Relaxed point defects in RuMg15S16 (Im-3m)

Each is one defect in a periodic cell, named by the atoms that it adds and removes. Nearby atoms may have rearranged, and its site needn't be the most stable one. Unless it was free, the lattice is the bulk crystal's, which may come from another functional.

One S vacancy (Mg30Ru2S31, charge +2), loosely relaxed in r2SCAN+rVV10:
63
Lattice="0 0 -10.3274 0 10.3274 0 10.3274 0 0" pbc="T T T"
Ru 0.007 0.013 -10.325
S 7.835 0.012 -10.319
S 2.456 0.073 -10.259
S 0.07 2.461 -10.26
S 5.105 2.585 -10.272
S 2.579 5.106 -10.274
S 7.742 5.148 -10.314
S 5.146 7.75 -10.314
S 0.009 7.84 -10.32
S 0.069 0.073 -7.875
Mg 10.136 2.581 -7.752
Mg 10.314 7.769 -7.767
Mg 2.576 10.139 -7.751
Mg 7.767 10.318 -7.766
S 5.104 0.06 -7.748
Mg 5.353 2.587 -7.745
S 7.744 2.584 -7.748
S 0.059 5.107 -7.745
Mg 7.724 5.178 -7.728
Mg 2.585 5.358 -7.746
S 2.579 7.749 -7.746
Mg 5.172 7.726 -7.729
S 7.742 7.749 -7.748
S 5.094 5.094 -7.627
S 7.745 0.019 -5.182
S 2.58 0.06 -5.226
S 0.057 2.584 -5.226
Mg 7.722 2.604 -5.154
S 5.092 2.707 -5.237
S 2.702 5.096 -5.239
Ru 5.149 5.155 -5.179
S 7.65 5.156 -5.176
Mg 10.287 5.176 -5.155
S 0.016 7.748 -5.183
Mg 2.601 7.727 -5.153
S 5.154 7.655 -5.176
Mg 7.729 7.733 -5.158
Mg 5.171 10.298 -5.156
Mg 10.318 10.32 -5.13
Mg 2.584 2.588 -4.973
S 5.153 5.155 -2.678
S 5.146 0.018 -2.582
S 2.58 2.584 -2.579
Mg 5.173 2.603 -2.606
S 7.744 2.584 -2.583
Mg 10.315 2.565 -2.563
S 0.017 5.149 -2.581
Mg 2.602 5.177 -2.608
Mg 7.729 5.174 -2.6
S 2.58 7.747 -2.582
Mg 5.17 7.732 -2.6
S 7.744 7.748 -2.584
Mg 10.318 7.763 -2.569
Mg 2.561 10.318 -2.563
Mg 7.758 10.321 -2.568
S 0.007 0.012 -2.496
Mg 2.577 2.58 -0.19
Mg 7.767 2.564 -0.013
Mg 5.17 5.177 -0.038
Mg 10.316 5.201 -0.008
Mg 2.561 7.769 -0.011
Mg 7.76 7.762 -0.01
Mg 5.197 10.321 -0.01

One S vacancy (Mg30Ru2S31, charge -2), loosely relaxed in r2SCAN+rVV10:
63
Lattice="0 0 -10.3274 0 10.3274 0 10.3274 0 0" pbc="T T T"
Ru 0.984 0.001 -10.325
Mg 4.975 0.001 -10.326
Mg 2.528 2.334 -10.326
S 0.002 7.873 -10.326
Mg 2.534 8.032 -10.325
Mg 2.528 0.002 -7.991
S 10.32 0.001 -7.878
Mg 7.771 0 -7.836
Mg 0.008 2.538 -7.794
Mg 2.593 5.165 -7.761
Mg 7.731 5.163 -7.75
Mg 0.009 7.791 -7.792
S 2.585 2.622 -7.707
Mg 5.146 2.591 -7.737
S 7.727 2.589 -7.738
S 10.31 5.165 -7.735
S 2.585 7.707 -7.716
Mg 5.145 7.732 -7.74
S 7.729 7.739 -7.74
S 5.133 10.324 -7.711
S 5.173 5.163 -7.647
Mg 5.108 0.002 -5.162
Mg 2.594 2.566 -5.163
Mg 7.732 2.578 -5.163
S 10.312 2.591 -5.169
S 5.174 2.687 -5.165
Mg 0.033 5.162 -5.165
S 2.678 5.166 -5.16
Ru 5.163 5.167 -5.17
S 7.65 5.159 -5.17
S 5.167 7.645 -5.17
Mg 7.729 7.741 -5.165
S 10.31 7.731 -5.163
Mg 2.591 7.761 -5.165
Mg 0.053 10.325 -5.169
S 2.573 10.325 -5.187
S 7.754 10.324 -5.169
S 5.168 5.156 -2.69
S 2.583 2.614 -2.622
Mg 5.144 2.587 -2.596
S 7.728 2.589 -2.588
Mg 2.592 5.164 -2.566
Mg 7.729 5.163 -2.588
S 10.311 5.169 -2.595
S 2.583 7.711 -2.619
Mg 5.141 7.73 -2.597
S 7.724 7.739 -2.589
S 5.134 10.322 -2.615
S 0.003 0.004 -2.453
Mg 7.775 0 -2.499
Mg 0.009 2.538 -2.541
Mg 0.01 7.795 -2.535
Mg 2.536 0.005 -2.29
S 7.494 -0.001 -0.006
S 10.32 2.448 -0.004
Mg 7.772 2.496 0
S 5.132 2.617 -0.003
S 2.574 5.148 -0.001
Mg 0.053 5.156 -0.001
Mg 5.109 5.164 -0.004
S 7.755 5.163 -0.004
S 5.134 7.712 -0.004
Mg 7.774 7.832 -0.001

One S vacancy (Mg30Ru2S31, charge -1, atomic moments summing to 0.8 μB), loosely relaxed in r2SCAN+rVV10:
63
Lattice="0 0 -10.3274 0 10.3274 0 10.3274 0 0" pbc="T T T"
Mg 2.526 8.001 -10.325
Mg 2.528 0.001 -7.953
S 0.002 10.325 -7.884
Mg 0.002 2.556 -7.772
Mg 2.601 5.165 -7.765
Mg 0.002 7.769 -7.774
Mg 7.753 10.326 -7.813
S 2.581 2.591 -7.739
Mg 5.154 2.593 -7.734
S 7.737 2.582 -7.75
Mg 7.731 5.162 -7.741
S 10.322 5.163 -7.744
S 2.579 7.738 -7.744
Mg 5.151 7.732 -7.736
S 7.737 7.743 -7.748
S 5.127 10.326 -7.722
S 5.171 5.164 -7.648
Mg 0.065 0 -5.168
Mg 5.121 0.002 -5.167
Mg 2.601 2.561 -5.164
Mg 7.731 2.586 -5.168
S 10.322 2.586 -5.165
S 5.171 2.685 -5.163
Mg 0.03 5.164 -5.166
S 2.681 5.167 -5.16
Ru 5.167 5.166 -5.168
S 7.65 5.159 -5.168
S 5.165 7.646 -5.167
Mg 7.729 7.734 -5.168
S 10.322 7.741 -5.166
Mg 2.599 7.765 -5.163
S 2.575 10.324 -5.18
S 7.774 10.324 -5.163
S 5.165 5.16 -2.687
Mg 0.002 2.554 -2.558
S 2.579 2.584 -2.591
Mg 5.152 2.592 -2.595
S 7.738 2.582 -2.588
Mg 2.599 5.166 -2.562
Mg 7.728 5.162 -2.593
S 10.322 5.162 -2.589
S 2.579 7.745 -2.584
Mg 5.149 7.732 -2.595
S 7.734 7.743 -2.588
Mg 0.004 7.771 -2.557
S 5.123 10.326 -2.612
Mg 7.751 0 -2.518
S 0.003 0 -2.448
Mg 2.526 0.004 -2.323
S 0.002 2.446 -0.002
Mg 2.528 2.373 -0.001
Mg 7.753 2.515 -0.004
S 5.126 2.607 0
Mg 0.065 5.161 -0.002
S 2.575 5.152 -0.002
Mg 5.121 5.162 -0.004
S 7.773 5.164 -0.002
S 5.124 7.717 -0.001
Mg 7.751 7.81 -0.003
S 0.003 7.882 0
Ru 0.675 10.325 -0.005
Mg 5.112 10.326 -0.003
S 7.603 10.324 -0.003

One Ru vacancy (Mg30RuS32, charge -2), relaxed in r2SCAN+rVV10:
63
Lattice="0 0 -10.3274 0 10.3274 0 10.3274 0 0" pbc="T T T"
Mg 2.53 0.001 -7.801
Mg 7.801 0 -7.801
Mg 0.001 2.529 -7.801
Mg 0.001 7.799 -7.801
S 0.003 0.001 -7.652
S 5.165 0.002 -7.706
S 2.591 2.592 -7.739
Mg 5.165 2.589 -7.742
S 7.737 2.588 -7.742
S 0.004 5.164 -7.706
Mg 2.591 5.165 -7.741
Mg 7.745 5.164 -7.745
S 2.588 7.738 -7.742
Mg 5.164 7.744 -7.745
S 7.739 7.739 -7.74
S 5.17 5.168 -7.64
Mg 0 0.001 -5.167
S 2.624 0.002 -5.166
Mg 5.164 0.001 -5.166
S 7.703 0 -5.166
S 0.004 2.625 -5.167
Mg 2.591 2.589 -5.165
Mg 7.744 2.586 -5.166
S 5.17 2.691 -5.162
Mg 0.001 5.164 -5.166
S 2.692 5.168 -5.162
Ru 5.164 5.164 -5.168
S 7.636 5.161 -5.17
S 5.162 7.637 -5.17
S 0.002 7.703 -5.166
Mg 2.588 7.743 -5.167
Mg 7.741 7.74 -5.167
S 0.003 0 -2.681
S 5.162 5.16 -2.695
S 5.167 0 -2.627
S 2.588 2.589 -2.593
Mg 5.163 2.586 -2.587
S 7.738 2.59 -2.591
S 0.002 5.164 -2.627
Mg 2.588 5.164 -2.587
Mg 7.741 5.163 -2.591
S 2.589 7.739 -2.591
Mg 5.162 7.74 -2.591
S 7.735 7.737 -2.594
Mg 2.531 0 -2.531
Mg 7.801 0.001 -2.531
Mg 0 2.529 -2.531
Mg 0 7.8 -2.531
S 2.679 0.001 -0.002
Mg 5.164 0 -0.003
S 7.65 0.001 -0.003
Mg 2.53 2.528 -0.003
Mg 7.801 2.53 -0.002
S 5.166 2.624 -0.001
S 0.003 2.679 -0.002
Mg 0 5.164 -0.003
S 2.624 5.164 -0.001
Mg 5.164 5.164 -0.004
S 7.703 5.165 -0.003
S 0.003 7.649 -0.003
S 5.167 7.704 -0.003
Mg 2.531 7.799 -0.003
Mg 7.801 7.8 -0.002

One interstitial S atom (Mg30Ru2S33, charge -2), loosely relaxed in r2SCAN+rVV10:
65
Lattice="0 0 -10.3274 0 10.3274 0 10.3274 0 0" pbc="T T T"
S 7.805 0.001 -10.31
Mg 2.592 2.553 -10.321
S 2.568 5.16 -10.324
Mg 10.321 5.174 -10.319
S 5.165 7.713 -10.326
S 4.828 0.307 -8.197
S 7.993 7.503 -7.97
Mg 2.504 0.036 -7.849
Mg 7.778 0.026 -7.766
Mg 0.003 2.573 -7.763
Mg 5.13 2.629 -7.8
S 7.752 2.582 -7.754
S 0.045 5.118 -7.752
Mg 0.043 7.726 -7.801
S 10.317 10.324 -7.807
S 2.523 2.638 -7.747
Mg 7.752 5.122 -7.745
Mg 2.588 5.157 -7.717
S 2.575 7.74 -7.743
Mg 5.122 7.693 -7.74
S 5.151 5.146 -7.628
S 6.319 9.162 -6.367
Mg 0.13 0.031 -5.202
S 5.207 2.527 -5.203
Mg 2.629 2.621 -5.18
S 0.093 2.675 -5.164
Mg 0.005 5.163 -5.161
S 0.006 7.708 -5.158
S 2.578 10.3 -5.165
Mg 7.8 2.619 -5.131
Ru 5.071 4.976 -5.071
S 2.646 5.111 -5.134
S 7.63 5.147 -5.148
Mg 2.563 7.687 -5.125
Mg 7.721 7.722 -5.143
Mg 5.026 0.16 -5.028
S 4.932 7.266 -4.917
S 8.185 0.281 -4.843
S 2.597 2.573 -2.598
Mg 5.181 2.624 -2.632
Mg 10.323 2.556 -2.594
S 5.137 5.115 -2.642
Mg 2.584 5.16 -2.582
Mg 7.719 5.159 -2.589
S 10.325 5.16 -2.565
Mg 5.132 7.691 -2.551
S 7.748 7.739 -2.569
Mg 0.001 7.773 -2.572
Mg 2.552 10.314 -2.553
S 5.163 10.3 -2.578
Mg 7.848 0.031 -2.507
S 7.748 2.633 -2.53
S 2.534 7.737 -2.53
S 0.048 0.01 -2.394
S 2.388 0.006 -0.051
Mg 5.209 0.041 -0.131
S 5.164 2.68 -0.101
S 0.007 2.477 -0.015
Mg 7.76 2.575 -0.004
S 7.755 5.122 -0.04
Mg 5.163 5.164 -0.015
Mg 7.812 7.732 -0.027
S 0.057 7.828 -0.049
Mg 2.576 7.774 0
Ru 0 10.317 -0.003

One interstitial S atom (Mg30Ru2S33, charge -1, atomic moments summing to 0.9 μB), loosely relaxed in r2SCAN+rVV10:
65
Lattice="0 0 -10.3274 0 10.3274 0 10.3274 0 0" pbc="T T T"
Mg 5.17 5.127 -10.277
S 2.55 5.168 -10.311
Mg 5.194 7.719 -7.952
S 0.058 0.025 -7.882
S 5.213 0.126 -7.902
S 7.879 7.789 -7.879
Mg 2.641 0.024 -7.796
Mg 7.8 0.042 -7.799
Mg 0.031 2.597 -7.788
S 2.602 2.589 -7.771
Mg 5.2 2.645 -7.793
S 7.791 2.632 -7.795
S 0.016 5.184 -7.768
S 5.184 5.197 -7.771
Mg 7.745 5.214 -7.75
Mg 0.049 7.779 -7.824
Mg 2.625 5.163 -7.707
S 2.631 7.766 -7.743
S 5.723 8.336 -5.735
Mg 0.053 0.066 -5.201
S 7.91 0.125 -5.206
Mg 5.171 0.236 -5.171
S 0.032 2.59 -5.189
Mg 2.612 2.608 -5.187
S 5.208 2.609 -5.215
Mg 7.786 2.645 -5.207
S 2.486 5.081 -5.184
Mg 10.286 5.129 -5.166
S 7.669 5.2 -5.179
Mg 2.419 7.733 -5.179
Mg 7.946 7.734 -5.202
S 0.016 7.773 -5.181
S 2.605 10.31 -5.185
Ru 4.985 4.977 -4.991
S 4.64 7.073 -4.614
Mg 7.793 0.036 -2.635
Mg 0.017 2.588 -2.599
S 2.6 2.568 -2.604
Mg 5.182 2.636 -2.617
S 7.763 2.599 -2.613
Mg 2.628 5.159 -2.615
Mg 7.695 5.172 -2.615
S 10.311 5.172 -2.58
S 7.756 7.775 -2.634
Mg 2.579 10.31 -2.576
S 5.185 10.318 -2.615
S 0.022 0.02 -2.512
S 2.496 7.744 -2.498
Mg 0.004 7.767 -2.541
S 5.18 5.113 -2.404
Mg 5.194 7.744 -2.4
S 7.883 0.034 -0.055
Mg 5.203 0.069 -0.051
Ru 0.033 0.023 -0.037
S 2.505 0.011 -0.023
S 0.03 2.497 -0.035
Mg 2.599 2.581 -0.024
S 5.192 2.574 -0.036
Mg 7.785 2.602 -0.038
Mg 0.01 5.173 -0.009
S 7.801 5.188 -0.012
Mg 2.551 7.761 -0.001
S 5.186 7.806 -0.01
Mg 7.832 7.784 -0.049
S 0.03 7.871 -0.019

One interstitial Mg atom (Mg31Ru2S32, charge +2), loosely relaxed in r2SCAN+rVV10:
65
Lattice="0 0 -10.3274 0 10.3274 0 10.3274 0 0" pbc="T T T"
Ru 10.321 0 -10.326
S 10.325 2.485 -10.325
S 5.17 2.566 -10.318
S 2.586 5.162 -10.322
S 7.734 5.168 -10.316
S 10.318 7.845 -10.314
S 2.477 10.317 -10.316
Mg 8.034 0.222 -8.033
Mg 4.903 7.446 -8.001
Mg 2.565 0.003 -7.763
S 5.14 0.034 -7.759
Mg 0.038 2.594 -7.763
Mg 5.161 2.609 -7.752
S 7.752 2.602 -7.753
Mg 0.02 7.746 -7.768
S 7.763 7.753 -7.764
S 0.068 10.318 -7.827
S 2.593 2.571 -7.734
Mg 2.56 5.119 -7.735
Mg 7.742 5.141 -7.744
S 10.315 5.167 -7.735
S 2.542 7.737 -7.744
S 5.171 5.102 -7.641
Mg 6.415 9.024 -6.415
Mg 2.543 2.637 -5.162
Mg 7.754 2.608 -5.16
S 10.317 2.568 -5.166
S 5.168 2.757 -5.162
Mg 0.08 5.124 -5.16
S 7.644 5.101 -5.173
S 2.692 5.17 -5.167
Ru 5.176 5.159 -5.173
S 5.154 7.558 -5.163
S 0.043 7.748 -5.161
Mg 2.594 7.722 -5.152
S 2.549 10.317 -5.16
Mg 0.022 0.007 -5.134
S 7.761 0.033 -5.135
Mg 4.898 0.418 -4.897
Mg 8 7.446 -4.905
S 5.165 5.168 -2.69
Mg 7.765 0.008 -2.564
Mg 0.002 2.564 -2.557
S 2.588 2.576 -2.587
S 7.735 2.573 -2.593
Mg 7.733 5.119 -2.561
Mg 2.589 5.16 -2.591
S 10.32 5.163 -2.586
S 2.591 7.749 -2.592
Mg 5.15 7.722 -2.597
Mg 5.164 2.636 -2.542
S 7.744 7.739 -2.543
Mg 0.038 7.758 -2.526
Mg 2.526 10.324 -2.525
S 5.162 10.316 -2.547
S 10.318 10.321 -2.48
Mg 5.159 5.122 -0.079
S 7.825 10.322 -0.068
Mg 5.129 0.006 -0.021
Mg 2.56 2.562 -0.001
Mg 7.766 2.595 -0.038
Mg 0.001 5.153 -0.001
S 5.164 7.746 -0.045
Mg 7.77 7.747 -0.019
Mg 2.527 7.756 -0.037

One interstitial Mg atom (Mg31Ru2S32, charge +1, atomic moments summing to 0.5 μB), loosely relaxed in r2SCAN+rVV10:
65
Lattice="0 0 -10.3274 0 10.3274 0 10.3274 0 0" pbc="T T T"
S 7.751 5.183 -10.308
S 10.305 7.84 -10.302
S 2.472 10.319 -10.313
Mg 8.032 0.148 -8.032
S 5.137 0.018 -7.941
Mg 4.996 7.487 -7.947
Mg 0.032 2.588 -7.766
S 7.766 2.567 -7.769
S 10.31 5.18 -7.753
S 2.574 7.727 -7.754
Mg 0.023 7.754 -7.752
S 0.088 10.318 -7.846
Mg 2.599 10.324 -7.765
S 2.588 2.58 -7.737
Mg 5.17 2.575 -7.749
Mg 2.586 5.134 -7.734
S 5.181 5.095 -7.653
Mg 7.733 5.133 -7.736
S 7.7 7.827 -7.695
Mg 6.275 9.24 -6.269
Mg 0.04 0.003 -5.153
S 0.015 2.6 -5.17
Mg 7.751 2.576 -5.168
Mg 2.558 2.66 -5.174
S 5.181 2.676 -5.178
Mg 0.059 5.136 -5.162
Ru 5.165 5.139 -5.167
S 7.653 5.087 -5.184
S 2.679 5.169 -5.165
S 5.159 7.536 -5.159
S 0.045 7.711 -5.162
Mg 2.614 7.712 -5.158
S 2.468 10.299 -5.161
S 7.94 0.036 -5.135
Mg 7.947 7.474 -5.002
Mg 4.739 0.395 -4.741
S 5.166 5.167 -2.68
Mg 7.764 0.003 -2.599
Mg 0.001 2.566 -2.569
S 2.592 2.567 -2.593
S 7.74 2.585 -2.584
Mg 5.176 2.657 -2.555
Mg 7.733 5.135 -2.584
S 0.002 5.161 -2.578
Mg 2.598 5.161 -2.596
Mg 5.156 7.713 -2.614
S 7.752 7.731 -2.581
S 2.58 7.752 -2.578
Mg 0.02 7.755 -2.538
Mg 2.492 10.314 -2.492
S 5.159 10.31 -2.469
S 10.313 10.322 -2.469
Mg 5.16 5.133 -0.06
S 7.85 10.317 -0.089
Mg 5.156 0.002 -0.041
S 0.003 2.481 -0.006
Mg 2.567 2.563 -0.001
S 5.168 2.598 -0.009
Mg 7.766 2.588 -0.032
Mg 0.005 5.147 -0.006
S 2.577 5.158 -0.002
S 5.163 7.709 -0.046
Mg 2.539 7.752 -0.019
Mg 7.754 7.754 -0.025
Ru 0.009 10.32 -0.005

One interstitial Ru atom (Mg30Ru3S32, charge +2), loosely relaxed in r2SCAN+rVV10:
65
Lattice="0 0 -10.3274 0 10.3274 0 10.3274 0 0" pbc="T T T"
S 5.161 2.587 -10.324
S 2.586 5.176 -10.324
S 7.738 5.182 -10.32
S 10.321 7.863 -10.31
S 2.49 10.311 -10.321
Mg 5.002 7.555 -8.045
Mg 7.897 0.104 -7.894
S 0.042 10.325 -7.851
Mg 2.58 0.004 -7.762
S 5.191 0.074 -7.779
Mg 0.014 2.578 -7.77
S 7.759 2.607 -7.758
Mg 0.009 7.769 -7.759
S 2.586 2.577 -7.739
Mg 5.177 2.595 -7.75
Mg 2.561 5.133 -7.746
Mg 7.744 5.159 -7.747
S 10.319 5.18 -7.736
S 2.575 7.738 -7.732
S 7.738 7.757 -7.743
S 5.159 5.119 -7.642
Ru 6.202 8.885 -6.202
Mg -0.001 0.017 -5.17
S 7.781 0.072 -5.183
S 0 2.589 -5.162
Mg 2.542 2.617 -5.166
Mg 7.754 2.593 -5.175
Mg 0.053 5.127 -5.164
S 7.63 5.118 -5.164
S 2.678 5.171 -5.157
Ru 5.147 5.196 -5.162
S 5.227 7.331 -5.242
S 0.078 7.738 -5.159
Mg 2.548 7.743 -5.173
S 2.547 10.318 -5.161
S 5.156 2.728 -5.147
Mg 8.043 7.553 -4.996
Mg 4.947 0.405 -4.945
S 5.156 5.165 -2.681
Mg 7.765 0.009 -2.58
Mg 0 2.563 -2.559
S 2.588 2.572 -2.587
S 7.741 2.58 -2.588
Mg 2.574 5.145 -2.575
Mg 7.745 5.133 -2.563
S 10.322 5.179 -2.59
S 2.628 7.739 -2.628
S 7.738 7.739 -2.569
Mg 2.536 0.002 -2.535
Mg 5.169 2.615 -2.54
Mg 5.176 7.743 -2.548
Mg 0.029 7.764 -2.533
S 5.164 10.316 -2.547
S 10.323 10.317 -2.489
Mg 5.162 5.128 -0.051
S 5.161 7.738 -0.081
Mg 5.172 0.015 -0.001
S 7.852 0.006 -0.042
S 0.001 2.489 -0.006
Mg 2.556 2.56 0
Mg 7.77 2.582 -0.014
Mg -0.001 5.136 -0.001
Mg 2.537 7.761 -0.027
Mg 7.765 7.772 -0.008
Ru 0.009 10.323 -0.01

One interstitial Ru atom (Mg30Ru3S32, charge +1, atomic moments summing to 0.8 μB), loosely relaxed in r2SCAN+rVV10:
65
Lattice="0 0 -10.3274 0 10.3274 0 10.3274 0 0" pbc="T T T"
Mg 5.183 0.015 -10.318
Mg 2.56 2.561 -10.325
S 2.588 5.17 -10.323
Mg 7.782 7.767 -10.325
S 2.491 10.32 -10.318
Mg 5.034 7.562 -8.01
Mg 7.883 0.079 -7.88
S 0.046 10.325 -7.853
Mg 2.6 -0.001 -7.759
S 5.186 0.089 -7.806
Mg 0.015 2.573 -7.769
S 7.766 2.605 -7.766
Mg 7.749 5.169 -7.751
S 7.767 7.733 -7.772
Mg 10.325 7.764 -7.778
S 2.585 2.581 -7.74
Mg 5.182 2.592 -7.747
Mg 2.575 5.139 -7.737
S 0.004 5.168 -7.744
S 2.573 7.737 -7.737
S 5.166 5.118 -7.65
Ru 6.185 8.933 -6.177
Mg 10.318 0.018 -5.181
S 7.812 0.093 -5.177
S 0.008 2.598 -5.161
Mg 2.551 2.623 -5.165
Mg 7.751 2.593 -5.181
Mg 0.053 5.133 -5.169
S 7.637 5.118 -5.17
S 2.679 5.165 -5.154
Ru 5.157 5.169 -5.175
S 5.149 7.362 -5.177
S 0.075 7.73 -5.161
Mg 2.574 7.74 -5.153
S 2.522 10.323 -5.154
S 5.156 2.705 -5.148
Mg 8.012 7.556 -5.026
Mg 4.925 0.368 -4.924
S 5.152 5.164 -2.685
Mg 7.762 0.004 -2.598
S 2.585 2.572 -2.585
S 7.741 2.583 -2.587
Mg 10.325 2.564 -2.562
Mg 7.736 5.139 -2.576
Mg 2.578 5.151 -2.579
S 10.321 5.173 -2.59
S 2.597 7.743 -2.594
Mg 5.157 7.741 -2.577
S 7.741 7.738 -2.569
Mg 2.528 -0.001 -2.525
Mg 5.167 2.622 -2.549
Mg 0.021 7.767 -2.538
S 5.157 10.322 -2.522
S 10.32 10.324 -2.49
Mg 5.167 5.135 -0.051
S 5.164 7.731 -0.077
Ru 0.013 0 -0.013
S 7.854 0.005 -0.045
S 0.004 2.487 -0.007
S 5.161 2.596 -0.005
Mg 7.77 2.577 -0.016
Mg 0.002 5.146 -0.004
S 7.745 5.172 -0.005
S 0.009 7.845 0
Mg 2.543 7.763 -0.018

S in place of one Mg atom (Mg29Ru2S33, charge +2), loosely relaxed in r2SCAN+rVV10:
64
Lattice="0 0 -10.3274 0 10.3274 0 10.3274 0 0" pbc="T T T"
S 2.47 0.002 -10.303
S 7.837 0.009 -10.299
Ru 10.322 0.026 -10.282
S 5.142 2.576 -10.272
Mg 7.711 2.572 -10.301
S 2.558 5.135 -10.308
S 7.75 5.151 -10.31
S 5.153 7.738 -10.302
S 10.324 7.862 -10.318
Mg 5.161 10.31 -10.324
S 0.015 2.37 -10.119
S 0.012 0.182 -7.942
S 0.172 2.48 -7.831
S 0.001 5.109 -7.772
Mg 10.322 7.639 -7.77
S 5.142 0.04 -7.731
Mg 7.712 0.004 -7.732
S 2.352 2.559 -7.748
Mg 5.342 2.595 -7.716
S 7.812 2.576 -7.73
Mg 2.591 5.222 -7.723
Mg 7.723 5.154 -7.718
Mg 5.165 7.723 -7.721
S 2.539 7.756 -7.745
S 7.78 7.764 -7.743
Mg 2.619 10.256 -7.739
S 5.133 5.124 -7.618
S 2.558 0.001 -5.167
S 7.75 0.001 -5.155
S 0.001 2.534 -5.198
Mg 7.723 2.592 -5.153
S 5.134 2.685 -5.188
S 2.654 5.142 -5.168
Ru 5.14 5.146 -5.155
Mg 10.3 5.145 -5.164
S 7.639 5.151 -5.16
S 5.153 7.643 -5.173
Mg 7.714 7.72 -5.151
S 10.321 7.745 -5.198
Mg 2.591 2.586 -5.087
Mg 2.597 7.714 -5.148
Mg 5.156 10.286 -5.139
Mg 10.314 10.296 -5.038
Mg 10.321 2.542 -2.678
S 5.153 5.135 -2.661
S 5.151 0.007 -2.568
S 2.536 2.564 -2.552
Mg 5.166 2.586 -2.589
S 10.322 5.109 -2.561
Mg 2.597 5.161 -2.595
Mg 7.714 5.158 -2.591
S 2.572 7.732 -2.576
Mg 5.16 7.712 -2.596
S 7.743 7.735 -2.573
Mg 10.319 7.727 -2.581
Mg 2.574 10.299 -2.554
S 7.782 2.564 -2.54
Mg 7.736 10.307 -2.549
S 10.324 10.322 -2.449
Mg 2.621 2.563 -0.051
Mg 5.156 5.169 -0.017
Mg 10.314 5.27 -0.01
Mg 2.574 7.75 -0.009
Mg 7.737 7.758 -0.002

S in place of one Mg atom (Mg29Ru2S33, charge -2), loosely relaxed in r2SCAN+rVV10:
64
Lattice="0 0 -10.3274 0 10.3274 0 10.3274 0 0" pbc="T T T"
Mg 5.177 0.003 -10.321
S 7.866 0.009 -10.314
Mg 5.156 5.173 -10.311
S 7.695 5.165 -10.297
Mg 2.567 7.74 -10.322
S 0.016 7.849 -10.312
S 5.178 7.767 -10.293
Mg 7.792 7.79 -10.271
S 0.133 5.113 -8.031
S 0.033 10.273 -7.886
S 2.653 2.539 -7.782
S 7.772 2.497 -7.827
Mg 0.054 2.565 -7.759
Mg 7.867 5.108 -7.797
S 2.616 7.732 -7.756
Mg 2.589 10.301 -7.759
S 5.198 10.319 -7.754
Mg 7.808 10.305 -7.775
Mg 5.216 2.593 -7.732
Mg 2.602 5.136 -7.705
Mg 0.034 7.639 -7.714
Mg 5.177 7.711 -7.685
S 7.759 7.72 -7.696
S 5.236 5.16 -7.595
S 8.753 4.739 -5.58
Mg 5.156 0.004 -5.151
S 7.695 0.03 -5.158
S 0.131 2.293 -5.212
Mg 7.859 2.526 -5.214
Mg 2.6 2.622 -5.186
S 5.234 2.727 -5.166
S 2.61 5.138 -5.191
Mg 2.532 7.661 -5.159
S 10.323 7.834 -5.158
Mg 0.094 10.246 -5.179
S 2.673 10.313 -5.172
Ru 5.049 5.219 -5.1
S 5.063 7.712 -5.136
Mg 7.804 7.924 -5.122
S 7.189 5.66 -4.67
Mg 0.033 2.613 -2.688
Mg 2.531 5.164 -2.666
Mg 2.567 0.001 -2.585
S 5.179 0.034 -2.558
S 2.615 2.566 -2.588
Mg 5.176 2.641 -2.614
S 7.759 2.628 -2.604
S 5.061 5.19 -2.609
Mg 10.321 7.733 -2.59
S 2.576 7.76 -2.561
Mg 5.163 7.751 -2.575
S 0.015 0.013 -2.478
Mg 7.792 0.054 -2.532
S 10.322 5.166 -2.489
S 7.746 7.872 -2.453
Mg 7.801 5.204 -2.403
S 0.033 2.441 -0.051
Mg 0.093 5.144 -0.079
Mg 7.808 2.548 -0.019
Mg 2.588 2.567 -0.021
S 5.199 2.57 -0.007
S 2.672 5.155 -0.015
Ru 0.027 10.308 -0.02
S 2.511 10.313 -0.012

S in place of one Mg atom (Mg29Ru2S33, charge -4), loosely relaxed in r2SCAN+rVV10:
64
Lattice="0 0 -10.3274 0 10.3274 0 10.3274 0 0" pbc="T T T"
S 7.641 0.05 -10.311
Mg 2.425 2.691 -10.253
S 5.175 2.698 -10.32
Mg 10.265 5.103 -10.287
Mg 5.131 5.197 -10.288
S 7.637 5.192 -10.311
Mg 2.53 7.811 -10.287
Mg 7.638 7.83 -10.308
Mg 7.81 2.597 -10.215
S 0.737 9.617 -8.414
Mg 7.703 0.106 -7.76
Mg 10.258 7.474 -7.763
Mg 2.811 0.195 -7.749
S 2.671 2.67 -7.687
Mg 5.126 2.704 -7.701
S 7.539 2.68 -7.675
Mg 2.562 5.135 -7.699
Mg 7.746 5.146 -7.717
S 10.294 5.08 -7.667
S 2.706 7.588 -7.707
Mg 5.168 7.744 -7.707
S 7.714 7.816 -7.694
S 5.221 10.326 -7.661
S 5.189 5.239 -7.629
S 9.969 0.816 -7.526
S 2.576 0.036 -5.183
Mg 10.29 0.116 -5.16
Mg 2.491 2.644 -5.166
Mg 7.74 2.647 -5.159
Mg 10.298 5.155 -5.172
Mg 2.572 7.764 -5.205
S 10.304 7.801 -5.199
S 7.673 0.048 -5.072
Mg 5.151 0.089 -5.125
S 5.13 2.725 -5.088
S 2.662 5.196 -5.129
Ru 5.136 5.212 -5.144
S 7.605 5.231 -5.127
S 5.154 7.687 -5.148
Mg 7.716 7.802 -5.144
S 10.278 2.672 -4.933
S 5.141 5.214 -2.673
S 2.598 7.763 -2.659
S 5.148 0.034 -2.623
S 2.588 2.64 -2.593
S 7.682 2.629 -2.553
Mg 2.558 5.195 -2.598
Mg 7.723 5.197 -2.553
S 10.3 5.26 -2.645
Mg 5.135 7.773 -2.608
S 7.686 7.787 -2.593
S 0.004 10.303 -2.616
Mg 2.563 0.054 -2.494
Mg 7.776 0.051 -2.499
Mg 5.134 2.64 -2.54
Mg 10.305 2.596 -2.484
Mg 10.304 7.774 -2.512
Ru 0.739 9.605 -0.303
S 10.279 2.697 -0.078
Mg 5.206 0.106 -0.023
S 2.823 0.331 -0.012
S 2.583 5.236 -0.018
S 10 7.52 -0.029
S 5.109 7.771 -0.012
